Relaxed structures: Bi2Te2Se on Bi2Te3

In the stack, the two sheets are strained by up to about 3% to share a cell.

The stack (Bi28Se7Te35), relaxed in r2SCAN+rVV10:
70
Lattice="11.4543 0 0 -5.7272 9.9198 0 0 0 32.3955" pbc="T T F"
Te 0 -0.001 6.975
Te 7.363 1.416 6.975
Te 3.273 2.836 6.975
Te -0.816 4.25 6.975
Te 6.546 5.669 6.975
Te 2.454 7.087 6.975
Te -1.638 8.502 6.975
Bi 4.912 0.946 8.71
Bi 0.817 2.364 8.707
Bi 8.179 3.779 8.71
Bi 4.091 5.192 8.709
Bi 0.001 6.614 8.71
Bi -4.089 8.029 8.704
Bi 3.27 9.448 8.707
Te 2.452 0.474 10.781
Te 9.819 1.885 10.776
Te 5.729 3.308 10.768
Te 1.637 4.726 10.777
Te -2.452 6.139 10.777
Te 4.91 7.559 10.782
Te 0.814 8.974 10.774
Bi 3.273 2.829 12.845
Bi -0.822 4.244 12.833
Bi 6.546 5.673 12.848
Bi 2.463 7.09 12.833
Bi -1.645 8.509 12.839
Bi -5.726 9.917 12.846
Bi 7.365 1.417 12.851
Te -0.01 6.607 14.544
Te 4.905 0.946 14.597
Te 0.84 2.362 14.583
Te 8.184 3.765 14.591
Te 4.097 5.212 14.581
Te -4.097 8.021 14.6
Te 3.262 9.46 14.593
Te 6.862 1.117 18.155
Te -0.53 2.535 18.172
Te 3.577 3.931 18.172
Te 7.671 5.375 18.162
Te 0.32 6.789 18.208
Te 4.408 8.188 18.16
Te -2.957 9.627 18.155
Bi 0.311 0.168 19.917
Bi 4.4 1.585 19.914
Bi 8.49 3.001 19.914
Bi 1.13 4.416 19.931
Bi 5.221 5.842 19.916
Bi -2.153 7.259 19.925
Bi 1.951 8.678 19.925
Se 9.313 0.644 21.771
Se 1.945 2.057 21.77
Se 6.034 3.477 21.779
Se -1.328 4.897 21.774
Se 2.763 6.308 21.772
Se 6.853 7.729 21.765
Se -0.504 9.143 21.774
Bi 6.853 1.117 23.627
Bi -0.509 2.533 23.63
Bi 3.586 3.95 23.628
Bi 7.674 5.362 23.628
Bi 0.308 6.783 23.627
Bi 4.399 8.2 23.632
Bi -2.961 9.617 23.631
Te 0.311 0.169 25.371
Te 4.401 1.586 25.372
Te 8.491 3.005 25.372
Te 1.127 4.421 25.371
Te 5.219 5.838 25.372
Te -2.145 7.257 25.372
Te 1.948 8.673 25.371
